Relaxed structures: I-42d CuGaS2(103) on Cmc21 Al4CO4(110)

2 cells of CuGaS2(103) on 2 of Al4CO4(110), with [010] along [1-10]; the film is strained by −3.4% and −4.7% in the plane and +3.6% along its normal. The learned potential PET-MAD placed the film on the substrate, for up to three pairs of terminations. DFT then relaxed up to 6 Å on each side of the interface, with the rest of the substrate held and the rest of the film rigid, and the same atoms of each slab alone.

The interface (64 Al, 16 C, 32 Cu, 32 Ga, 64 O and 64 S atoms), relaxed in r2SCAN+rVV10:
272
Lattice="5.126 0 0 0 18.1464 0 0 0 57.6" pbc="T T F"
O 0.474 2.805 6.965
O 0.474 11.878 6.965
Al 4.39 1.925 7.788
Al 4.39 10.998 7.788
Al 1.533 3.632 7.989
Al 1.533 12.705 7.989
O 4.766 0.342 8.252
O 4.766 9.415 8.252
C 3.118 2.967 8.777
O 0.58 4.894 8.82
C 3.118 12.04 8.777
O 0.58 13.967 8.82
O 3.067 6.008 8.919
O 3.067 15.081 8.919
Al 3.996 4.625 9.393
Al 1.474 6.336 9.366
Al 3.996 13.698 9.393
Al 1.474 15.409 9.366
Al 4.904 9.049 9.928
Al 4.904 18.122 9.928
Al 2.468 1.869 10.217
Al 2.468 10.943 10.217
O 3.256 0.305 10.603
O 0.736 1.397 10.625
C 0.732 7.489 10.633
O 3.256 9.379 10.603
O 0.736 10.47 10.625
C 0.732 16.562 10.633
O 4.222 4.814 11.186
O 4.222 13.887 11.186
Al 2.175 8.342 11.602
Al 2.175 17.416 11.602
O 2.462 2.725 11.793
Al 4.776 6.43 11.775
O 2.462 11.798 11.793
Al 4.776 15.503 11.775
Al 0.98 1.893 12.375
O 3.298 7.243 12.368
Al 0.98 10.967 12.375
O 3.298 16.316 12.368
Al 3.605 3.798 12.559
Al 3.605 12.871 12.559
O 1.604 0.299 12.985
O 1.604 9.372 12.985
C 5.036 2.943 13.537
O 5.043 5.942 13.541
C 5.036 12.017 13.537
O 5.043 15.015 13.541
O 2.533 4.835 13.612
O 2.533 13.909 13.612
Al 3.314 6.432 13.957
Al 3.314 15.505 13.957
Al 0.853 4.527 14.173
Al 0.853 13.601 14.173
Al 1.713 9.064 14.753
Al 1.713 18.137 14.753
Al 4.379 1.895 14.969
Al 4.379 10.968 14.969
O 0.034 0.299 15.314
O 0.034 9.372 15.314
O 2.65 1.405 15.385
C 2.657 7.48 15.389
O 2.65 10.479 15.385
C 2.657 16.553 15.389
O 0.963 4.835 15.941
O 0.963 13.909 15.941
Al 4.091 8.337 16.356
Al 4.091 17.41 16.356
Al 1.576 6.432 16.535
Al 1.576 15.505 16.535
O 4.395 2.708 16.561
O 4.395 11.781 16.561
Al 2.912 1.895 17.143
O 0.093 7.245 17.117
Al 2.912 10.968 17.143
O 0.093 16.318 17.117
Al 0.397 3.8 17.322
Al 0.397 12.874 17.322
O 3.525 0.299 17.738
O 3.525 9.372 17.738
C 1.831 2.943 18.289
O 1.838 5.942 18.294
C 1.831 12.017 18.289
O 1.838 15.015 18.294
O 4.454 4.835 18.364
O 4.454 13.909 18.364
Al 0.11 6.432 18.71
Al 0.11 15.505 18.71
Al 2.775 4.527 18.925
Al 2.775 13.601 18.925
Al 3.635 9.064 19.505
Al 3.635 18.137 19.505
Al 1.174 1.895 19.721
Al 1.174 10.968 19.721
O 1.955 0.299 20.067
O 4.572 1.405 20.137
C 4.578 7.48 20.141
O 1.955 9.372 20.067
O 4.572 10.479 20.137
C 4.578 16.553 20.141
O 2.858 4.823 20.696
O 2.932 13.841 20.709
Al 0.864 8.341 21.08
Al 0.941 17.379 21.105
O 1.21 2.721 21.294
Al 3.436 6.444 21.273
O 1.186 11.784 21.335
Al 3.559 15.446 21.269
O 2.04 16.211 21.829
Al 4.89 1.889 21.917
O 1.943 7.244 21.876
Al 4.805 10.994 21.908
Al 2.314 3.788 22.119
Al 2.348 12.832 22.115
O 0.234 9.378 22.399
O 0.586 0.344 22.486
O 3.627 5.94 22.992
O 3.871 14.964 23.022
C 3.788 2.932 23.079
O 1.162 4.759 23.153
C 3.758 12.009 23.179
O 1.303 13.851 23.201
Al 2.157 15.42 23.427
Al 1.871 6.36 23.454
Al 4.574 4.598 23.742
Al 4.753 13.591 23.809
Al 0.204 8.96 24.108
Al 0.976 0.022 24.227
Al 2.94 10.914 24.544
O 3.693 9.267 24.596
O 4.468 0.337 24.738
Al 3.599 1.918 24.654
C 0.931 7.331 24.819
O 1.395 10.064 24.843
C 1.774 16.511 24.861
O 2.177 1.008 25.131
O 4.161 5.011 25.385
Al 2.324 8.499 25.425
O 4.942 14.064 25.623
Al 3.219 17.552 25.564
Al 4.659 6.553 25.948
Al 0.671 15.613 26.061
O 4.473 16.672 26.649
S 5.033 2.203 26.745
O 3.224 7.596 26.698
S 2.958 11.455 26.763
Ga 4.028 13.285 27.132
Ga 0.989 3.779 27.694
S 2.369 14.814 27.774
S 0.422 5.897 27.973
Ga 2.038 7.534 28.169
S 0.462 9.204 28.293
S 2.529 0.251 28.402
Ga 3.735 16.54 28.358
Cu 1.671 11.07 28.621
Cu 4.109 1.881 28.757
S 0.141 12.751 29.057
S 2.707 3.652 29.185
Cu 4.115 5.351 29.641
Cu 1.428 14.413 29.785
S 0.081 16.212 30.024
S 2.987 7.216 30.141
Ga 4.384 9.009 30.247
Ga 1.396 18.029 30.331
S 2.833 10.675 30.595
S 0.086 1.656 30.716
Ga 4.136 12.451 31.027
Ga 1.537 3.353 31.114
S 0.244 5.146 31.507
S 2.777 14.201 31.499
Cu 1.589 6.913 31.863
Cu 4.075 15.975 31.945
S 2.706 17.721 32.186
S 0.29 8.685 32.259
Cu 1.692 10.435 32.538
Cu 4.122 1.266 32.649
S 2.777 3.039 32.971
S 0.214 12.112 32.971
Ga 4.119 4.792 33.369
Ga 1.556 13.865 33.369
S 2.762 6.543 33.745
S 0.199 15.616 33.745
Ga 4.118 8.298 34.109
Ga 1.555 17.371 34.109
S 0.215 0.979 34.51
S 2.778 10.053 34.51
Cu 1.623 2.701 34.866
Cu 4.186 11.774 34.866
S 0.227 4.428 35.249
S 2.79 13.501 35.249
Cu 1.609 6.156 35.639
Cu 4.172 15.229 35.639
S 0.214 7.889 35.991
S 2.777 16.962 35.991
Ga 4.119 0.568 36.389
Ga 1.556 9.642 36.389
S 2.762 2.319 36.765
S 0.199 11.392 36.765
Ga 4.118 4.074 37.129
Ga 1.555 13.147 37.129
S 2.778 5.829 37.529
S 0.215 14.902 37.529
Cu 4.186 7.551 37.886
Cu 1.623 16.624 37.886
S 0.227 0.204 38.269
S 2.79 9.277 38.269
Cu 1.609 1.932 38.659
Cu 4.172 11.005 38.659
S 0.214 3.665 39.011
S 2.777 12.738 39.011
Ga 1.556 5.418 39.409
Ga 4.119 14.491 39.409
S 0.199 7.168 39.785
S 2.762 16.242 39.785
Ga 1.555 8.924 40.149
Ga 4.118 17.997 40.149
S 2.778 1.605 40.549
S 0.215 10.678 40.549
Cu 4.186 3.327 40.906
Cu 1.623 12.4 40.906
S 2.79 5.054 41.288
S 0.227 14.127 41.288
Cu 4.172 6.782 41.679
Cu 1.609 15.855 41.679
S 2.777 8.514 42.031
S 0.214 17.587 42.031
Ga 1.556 1.194 42.429
Ga 4.119 10.267 42.429
S 0.199 2.945 42.805
S 2.762 12.018 42.805
Ga 1.555 4.7 43.169
Ga 4.118 13.773 43.169
S 0.215 6.454 43.569
S 2.778 15.527 43.569
Cu 1.623 8.176 43.926
Cu 4.186 17.249 43.926
S 2.79 0.83 44.308
S 0.227 9.903 44.308
Cu 4.172 2.558 44.699
Cu 1.609 11.631 44.699
S 2.777 4.29 45.05
S 0.214 13.364 45.05
Ga 4.097 6.089 45.416
Ga 1.534 15.162 45.416
S 2.737 7.832 45.87
S 0.174 16.905 45.87
Ga 1.574 0.51 46.21
Ga 4.137 9.584 46.21
S 0.185 2.237 46.597
S 2.748 11.31 46.597
Cu 1.51 4.021 46.88
Cu 4.073 13.094 46.88
S 0.233 5.829 47.302
S 2.796 14.902 47.302
Cu 1.784 7.484 47.94
Cu 4.347 16.558 47.94
S 2.773 0.129 48.106
S 0.21 9.202 48.106
Ga 4.174 1.878 48.582
Ga 1.611 10.951 48.582
S 2.79 3.709 48.719
S 0.227 12.782 48.719
Ga 3.683 5.75 48.782
Ga 1.12 14.823 48.782
Cu 1.103 0.085 49.58
Cu 3.666 9.158 49.58
Cu 1.373 2.807 50.004
S 2.686 7.182 50.008
Cu 3.936 11.88 50.004
S 0.123 16.255 50.008
S 4.939 1.571 50.666
S 2.376 10.644 50.666

The strained slab of I-42d CuGaS2(103) alone (32 Cu, 32 Ga and 64 S atoms), relaxed in r2SCAN+rVV10:
128
Lattice="5.126 0 0 0 18.1464 0 0 0 38.4" pbc="T T F"
S 0.161 2.098 7.186
S 2.725 11.17 7.186
S 0.242 5.753 7.938
S 2.805 14.826 7.938
Ga 1.085 3.661 8.245
Ga 3.649 12.734 8.245
S 2.752 0.199 8.974
S 0.19 9.272 8.974
Cu 4.312 1.916 9.186
Ga 1.181 7.324 9.153
Cu 1.749 10.989 9.186
Ga 3.744 16.396 9.153
S 2.805 3.66 9.729
S 0.243 12.734 9.729
Cu 4.282 5.425 9.919
Cu 1.72 14.498 9.919
S 2.877 7.103 10.567
S 0.313 16.177 10.567
Ga 4.107 9.017 10.859
Ga 1.544 18.091 10.859
S 0.164 1.659 11.25
S 2.727 10.732 11.25
Ga 1.588 3.382 11.621
Ga 4.152 12.455 11.621
S 0.203 5.13 11.975
S 2.766 14.203 11.975
Cu 1.584 6.868 12.401
Cu 4.147 15.941 12.401
S 0.221 8.623 12.753
S 2.783 17.696 12.753
Cu 4.158 1.286 13.159
Cu 1.595 10.359 13.158
S 2.785 3.039 13.507
S 0.222 12.112 13.507
Ga 4.127 4.792 13.905
Ga 1.564 13.865 13.905
S 2.77 6.542 14.281
S 0.207 15.616 14.281
Ga 4.126 8.297 14.645
Ga 1.563 17.371 14.645
S 0.223 0.979 15.046
S 2.786 10.052 15.046
Cu 1.631 2.701 15.402
Cu 4.194 11.774 15.402
S 0.235 4.428 15.785
S 2.798 13.501 15.785
Cu 1.617 6.156 16.175
Cu 4.18 15.229 16.175
S 0.222 7.888 16.527
S 2.785 16.961 16.527
Ga 4.127 0.568 16.925
Ga 1.564 9.641 16.925
S 2.77 2.319 17.301
S 0.207 11.392 17.301
Ga 4.126 4.074 17.665
Ga 1.563 13.147 17.665
S 2.786 5.828 18.066
S 0.223 14.901 18.066
Cu 4.194 7.55 18.422
Cu 1.631 16.623 18.422
S 0.235 0.204 18.805
S 2.798 9.277 18.805
Cu 1.617 1.932 19.195
Cu 4.18 11.005 19.195
S 0.222 3.664 19.547
S 2.785 12.738 19.547
Ga 1.564 5.417 19.945
Ga 4.127 14.49 19.945
S 0.207 7.168 20.321
S 2.77 16.241 20.321
Ga 1.563 8.923 20.685
Ga 4.126 17.996 20.685
S 2.786 1.605 21.085
S 0.223 10.678 21.085
Cu 4.194 3.326 21.442
Cu 1.631 12.399 21.442
S 2.798 5.053 21.825
S 0.235 14.126 21.825
Cu 4.18 6.781 22.215
Cu 1.617 15.854 22.215
S 2.785 8.514 22.567
S 0.222 17.587 22.567
Ga 1.564 1.193 22.965
Ga 4.127 10.267 22.965
S 0.207 2.944 23.341
S 2.77 12.017 23.341
Ga 1.563 4.699 23.705
Ga 4.126 13.772 23.705
S 0.223 6.454 24.105
S 2.786 15.527 24.105
Cu 1.631 8.176 24.462
Cu 4.194 17.249 24.462
S 2.798 0.829 24.844
S 0.235 9.903 24.844
Cu 4.18 2.557 25.235
Cu 1.617 11.63 25.235
S 2.785 4.29 25.586
S 0.222 13.363 25.586
Ga 4.105 6.089 25.953
Ga 1.542 15.162 25.953
S 2.745 7.831 26.406
S 0.182 16.904 26.406
Ga 1.582 0.51 26.746
Ga 4.145 9.583 26.746
S 0.193 2.236 27.133
S 2.756 11.309 27.133
Cu 1.518 4.02 27.416
Cu 4.081 13.094 27.416
S 0.241 5.829 27.838
S 2.804 14.902 27.838
Cu 1.792 7.484 28.476
Cu 4.355 16.557 28.476
S 2.781 0.129 28.642
S 0.218 9.202 28.642
Ga 4.182 1.877 29.118
Ga 1.619 10.95 29.118
S 2.798 3.708 29.255
Ga 3.691 5.749 29.318
S 0.235 12.781 29.255
Ga 1.128 14.822 29.318
Cu 1.111 0.085 30.116
Cu 3.674 9.158 30.116
Cu 1.381 2.806 30.54
S 2.694 7.181 30.544
Cu 3.944 11.879 30.54
S 0.131 16.254 30.544
S 4.947 1.571 31.202
S 2.384 10.644 31.202

The interface (64 Al, 16 C, 32 Cu, 32 Ga, 64 O and 64 S atoms), relaxed in r2SCAN+rVV10:
272
Lattice="5.126 0 0 0 18.1464 0 0 0 57.6" pbc="T T F"
O 0.474 2.805 6.919
O 0.474 11.878 6.919
Al 4.39 1.925 7.743
Al 4.39 10.998 7.743
Al 1.533 3.632 7.943
Al 1.533 12.705 7.943
O 4.766 0.342 8.207
O 4.766 9.415 8.207
C 3.118 2.967 8.731
C 3.118 12.04 8.731
O 0.58 4.894 8.774
O 0.58 13.967 8.774
O 3.067 6.008 8.874
O 3.067 15.081 8.874
Al 3.996 4.625 9.348
Al 1.474 6.336 9.321
Al 3.996 13.698 9.348
Al 1.474 15.409 9.321
Al 4.904 9.049 9.883
Al 4.904 18.122 9.883
Al 2.468 1.869 10.172
Al 2.468 10.943 10.172
O 3.256 0.305 10.557
O 0.736 1.397 10.579
C 0.732 7.489 10.587
O 3.256 9.379 10.557
O 0.736 10.47 10.579
C 0.732 16.562 10.587
O 4.222 4.814 11.141
O 4.222 13.887 11.141
Al 2.175 8.342 11.557
Al 2.175 17.416 11.557
O 2.462 2.725 11.747
Al 4.776 6.43 11.73
O 2.462 11.798 11.747
Al 4.776 15.503 11.73
Al 0.98 1.893 12.33
O 3.298 7.243 12.323
Al 0.98 10.967 12.33
O 3.298 16.316 12.323
Al 3.605 3.798 12.514
Al 3.605 12.871 12.514
O 1.604 0.299 12.94
O 1.604 9.372 12.94
C 5.036 2.943 13.491
O 5.043 5.942 13.496
C 5.036 12.017 13.491
O 5.043 15.015 13.496
O 2.533 4.835 13.566
O 2.533 13.909 13.566
Al 3.314 6.432 13.912
Al 3.314 15.505 13.912
Al 0.853 4.527 14.127
Al 0.853 13.601 14.127
Al 1.713 9.064 14.707
Al 1.713 18.137 14.707
Al 4.379 1.895 14.923
Al 4.379 10.968 14.923
O 0.034 0.299 15.269
O 2.65 1.405 15.339
C 2.657 7.48 15.344
O 0.034 9.372 15.269
O 2.65 10.479 15.339
C 2.657 16.553 15.344
O 0.963 4.835 15.895
O 0.963 13.909 15.895
Al 4.091 8.337 16.311
Al 4.091 17.41 16.311
O 4.395 2.708 16.516
Al 1.576 6.432 16.49
O 4.395 11.781 16.516
Al 1.576 15.505 16.49
Al 2.912 1.895 17.097
O 0.093 7.245 17.071
Al 2.912 10.968 17.097
O 0.093 16.318 17.071
Al 0.397 3.8 17.277
Al 0.397 12.874 17.277
O 3.525 0.299 17.692
O 3.525 9.372 17.692
C 1.831 2.943 18.244
O 1.838 5.942 18.248
C 1.831 12.017 18.244
O 1.838 15.015 18.248
O 4.454 4.835 18.319
O 4.454 13.909 18.319
Al 0.11 6.432 18.664
Al 0.11 15.505 18.664
Al 2.775 4.527 18.88
Al 2.775 13.601 18.88
Al 3.635 9.064 19.46
Al 3.635 18.137 19.46
Al 1.174 1.895 19.675
Al 1.174 10.968 19.675
O 1.955 0.299 20.021
O 1.955 9.372 20.021
O 4.572 1.405 20.092
C 4.578 7.48 20.096
O 4.572 10.479 20.092
C 4.578 16.553 20.096
O 2.853 4.825 20.648
O 2.935 13.848 20.663
Al 0.867 8.337 21.042
Al 0.927 17.381 21.049
Al 3.439 6.443 21.223
Al 3.552 15.457 21.23
O 1.223 2.703 21.255
O 1.189 11.781 21.296
O 1.954 7.249 21.846
O 2.044 16.249 21.791
Al 4.887 1.891 21.859
Al 4.806 10.996 21.873
Al 2.321 3.785 22.071
Al 2.345 12.849 22.074
O 0.493 0.314 22.431
O 0.235 9.374 22.373
O 3.667 5.942 22.931
C 3.806 2.937 23.014
O 3.857 14.992 22.981
O 1.189 4.765 23.11
O 1.302 13.898 23.107
C 3.757 12.02 23.152
Al 1.926 6.353 23.427
Al 2.147 15.462 23.388
Al 4.599 4.588 23.69
Al 4.767 13.625 23.778
Al 0.266 8.952 24.082
Al 0.862 0.046 24.167
Al 3.446 1.872 24.511
Al 2.964 10.924 24.528
O 4.29 0.29 24.706
O 3.773 9.3 24.653
C 1.015 7.333 24.806
O 1.442 10.067 24.831
C 1.75 16.582 24.845
O 1.823 1.368 24.861
O 4.17 5.02 25.315
Al 2.385 8.49 25.447
O 5.032 14.074 25.48
Al 3.348 17.272 25.614
Al 4.81 6.469 25.952
Al 0.764 15.492 26.072
O 3.371 7.623 26.725
O 4.585 16.575 26.704
Cu 1.675 1.002 26.815
S 4.931 2.292 26.842
S 3.109 11.434 26.88
Cu 4.203 13.354 27.224
Cu 4.235 9.628 27.279
Cu 1.28 3.64 27.745
S 2.348 14.732 27.697
S 0.592 5.753 27.898
Ga 2.167 7.287 28.19
Ga 3.757 16.319 28.384
S 0.758 9.117 28.532
S 2.638 0.147 28.551
Ga 1.795 11.119 28.748
Ga 4.143 1.865 28.868
S 0.22 12.722 29.161
S 2.865 3.671 29.31
Cu 4.373 5.322 29.647
Cu 1.564 14.42 29.801
S 0.156 16.181 30.046
S 3.166 7.153 30.176
Cu 4.451 9.013 30.304
Cu 1.537 17.905 30.497
S 2.908 10.629 30.73
S 0.253 1.565 30.767
Ga 4.253 12.367 31.142
Ga 1.655 3.29 31.188
S 0.353 5.064 31.596
S 2.846 14.103 31.561
Ga 1.696 6.851 31.902
Ga 4.146 15.887 31.979
S 0.355 8.61 32.32
S 2.843 17.686 32.304
Cu 4.289 1.279 32.681
Cu 1.726 10.352 32.681
S 2.893 3.006 33.063
S 0.33 12.079 33.063
Cu 4.275 4.734 33.453
Cu 1.712 13.807 33.453
S 2.88 6.466 33.805
S 0.317 15.539 33.805
Ga 4.222 8.219 34.204
Ga 1.659 17.292 34.204
S 0.302 0.897 34.58
S 2.865 9.97 34.58
Ga 1.658 2.652 34.943
Ga 4.221 11.725 34.943
S 0.318 4.406 35.344
S 2.881 13.479 35.344
Cu 1.726 6.128 35.7
Cu 4.289 15.201 35.7
S 0.33 7.855 36.083
S 2.893 16.928 36.083
Cu 4.275 0.51 36.473
Cu 1.712 9.583 36.473
S 2.88 2.242 36.825
S 0.317 11.316 36.825
Ga 4.222 3.995 37.224
Ga 1.659 13.069 37.224
S 2.865 5.746 37.6
S 0.302 14.819 37.6
Ga 4.221 7.501 37.963
Ga 1.658 16.574 37.963
S 0.318 0.182 38.364
S 2.881 9.256 38.364
Cu 1.726 1.904 38.72
Cu 4.289 10.978 38.72
S 0.33 3.631 39.103
S 2.893 12.704 39.103
Cu 1.712 5.359 39.493
Cu 4.275 14.432 39.493
S 0.317 7.092 39.845
S 2.88 16.165 39.845
Ga 1.659 8.845 40.244
Ga 4.222 17.918 40.244
S 2.865 1.522 40.62
S 0.302 10.596 40.62
Ga 4.221 3.277 40.983
Ga 1.658 12.351 40.983
S 2.881 5.032 41.384
S 0.318 14.105 41.384
Cu 4.289 6.754 41.74
Cu 1.726 15.827 41.74
S 2.893 8.481 42.123
S 0.33 17.554 42.123
Cu 1.712 1.135 42.513
Cu 4.275 10.209 42.513
S 0.317 2.868 42.865
S 2.88 11.941 42.865
Ga 1.659 4.621 43.264
Ga 4.222 13.694 43.264
S 0.302 6.372 43.64
S 2.865 15.445 43.64
Ga 1.658 8.127 44.003
Ga 4.221 17.2 44.003
S 2.881 0.808 44.404
S 0.318 9.881 44.404
Cu 4.289 2.53 44.76
Cu 1.726 11.603 44.76
S 2.887 4.272 45.145
S 0.324 13.345 45.145
Cu 4.229 6.038 45.516
Cu 1.665 15.111 45.516
S 2.866 7.786 45.929
S 0.303 16.86 45.929
Ga 1.686 0.459 46.288
Ga 4.249 9.532 46.288
S 0.27 2.18 46.673
S 2.833 11.253 46.673
Ga 1.645 3.902 47.054
Ga 4.207 12.976 47.054
S 0.415 5.809 47.341
S 2.978 14.882 47.341
Cu 1.847 7.476 47.979
Cu 4.41 16.549 47.979
S 2.91 0.175 48.173
S 0.347 9.248 48.173
Cu 4.421 1.894 48.725
Cu 1.858 10.967 48.725
Ga 3.842 5.584 48.755
Ga 1.279 14.657 48.755
S 2.849 3.639 48.939
S 0.286 12.712 48.939
Ga 1.202 0.156 49.675
Ga 3.765 9.229 49.675
S 2.908 7.151 49.98
S 0.345 16.224 49.98
S 0.271 1.725 50.72
S 2.834 10.798 50.72

The strained slab of I-42d CuGaS2(103) alone (32 Cu, 32 Ga and 64 S atoms), relaxed in r2SCAN+rVV10:
128
Lattice="5.126 0 0 0 18.1464 0 0 0 38.4" pbc="T T F"
S 5.06 2.267 7.176
S 2.497 11.34 7.176
S 0.227 5.742 7.843
S 2.79 14.815 7.844
Cu 1.487 1.029 7.853
Cu 4.05 10.103 7.854
Cu 1.213 3.764 8.266
Cu 3.776 12.837 8.265
S 2.909 0.142 9.14
Ga 1.236 7.164 9.072
S 0.345 9.215 9.141
Ga 3.8 16.237 9.072
Ga 4.312 1.963 9.271
Ga 1.749 11.036 9.271
S 2.89 3.705 9.739
S 0.327 12.778 9.739
Cu 4.459 5.417 9.912
Cu 1.896 14.49 9.912
S 2.919 7.094 10.547
S 0.356 16.167 10.547
Cu 4.202 8.906 10.985
Cu 1.64 17.98 10.985
S 0.305 1.605 11.267
S 2.868 10.678 11.267
Ga 1.692 3.335 11.642
Ga 4.255 12.408 11.642
S 0.284 5.085 11.991
S 2.847 14.158 11.991
Ga 1.657 6.82 12.43
Ga 4.22 15.893 12.43
S 0.339 8.612 12.815
S 2.902 17.685 12.815
Cu 4.296 1.298 13.165
Cu 1.733 10.371 13.165
S 2.9 3.024 13.548
S 0.338 12.098 13.548
Cu 4.283 4.752 13.938
Cu 1.72 13.825 13.938
S 2.888 6.485 14.29
S 0.325 15.558 14.29
Ga 4.23 8.238 14.689
Ga 1.667 17.311 14.689
S 0.31 0.915 15.065
S 2.873 9.989 15.065
Ga 1.666 2.67 15.428
Ga 4.229 11.744 15.428
S 0.326 4.425 15.829
S 2.889 13.498 15.829
Cu 1.733 6.147 16.185
Cu 4.296 15.22 16.185
S 0.338 7.874 16.568
S 2.9 16.947 16.568
Cu 4.283 0.528 16.958
Cu 1.72 9.602 16.958
S 2.888 2.261 17.31
S 0.325 11.334 17.31
Ga 4.23 4.014 17.709
Ga 1.667 13.087 17.709
S 2.873 5.765 18.085
S 0.31 14.838 18.085
Ga 4.229 7.52 18.448
Ga 1.666 16.593 18.448
S 0.326 0.201 18.849
S 2.889 9.274 18.849
Cu 1.733 1.923 19.205
Cu 4.296 10.996 19.205
S 0.338 3.65 19.588
S 2.9 12.723 19.588
Cu 1.72 5.378 19.978
Cu 4.283 14.451 19.978
S 0.325 7.111 20.33
S 2.888 16.184 20.33
Ga 1.667 8.863 20.729
Ga 4.23 17.937 20.729
S 2.873 1.541 21.105
S 0.31 10.614 21.105
Ga 4.229 3.296 21.468
Ga 1.666 12.369 21.468
S 2.889 5.051 21.869
S 0.326 14.124 21.869
Cu 4.296 6.772 22.225
Cu 1.733 15.846 22.225
S 2.9 8.499 22.608
S 0.338 17.573 22.608
Cu 1.72 1.154 22.998
Cu 4.283 10.227 22.998
S 0.325 2.887 23.35
S 2.888 11.96 23.35
Ga 1.667 4.64 23.748
Ga 4.23 13.713 23.748
S 0.31 6.39 24.124
S 2.873 15.464 24.124
Ga 1.666 8.145 24.488
Ga 4.229 17.218 24.488
S 2.889 0.827 24.889
S 0.326 9.9 24.889
Cu 4.296 2.549 25.245
Cu 1.733 11.622 25.245
S 2.895 4.29 25.63
S 0.332 13.364 25.63
Cu 4.236 6.056 26.001
Cu 1.673 15.13 26.001
S 2.874 7.805 26.414
S 0.311 16.878 26.414
Ga 1.694 0.477 26.773
Ga 4.257 9.551 26.773
S 0.277 2.199 27.158
S 2.84 11.272 27.158
Ga 1.652 3.921 27.539
Ga 4.215 12.994 27.539
S 0.423 5.828 27.826
S 2.986 14.901 27.826
Cu 1.855 7.494 28.464
Cu 4.418 16.568 28.464
S 2.918 0.193 28.658
S 0.355 9.267 28.658
Cu 4.428 1.912 29.21
Ga 3.85 5.602 29.24
Cu 1.865 10.986 29.21
Ga 1.287 14.675 29.24
S 2.857 3.658 29.424
S 0.294 12.731 29.424
Ga 1.209 0.174 30.16
Ga 3.772 9.248 30.16
S 2.916 7.169 30.465
S 0.353 16.242 30.465
S 0.278 1.744 31.205
S 2.841 10.817 31.205
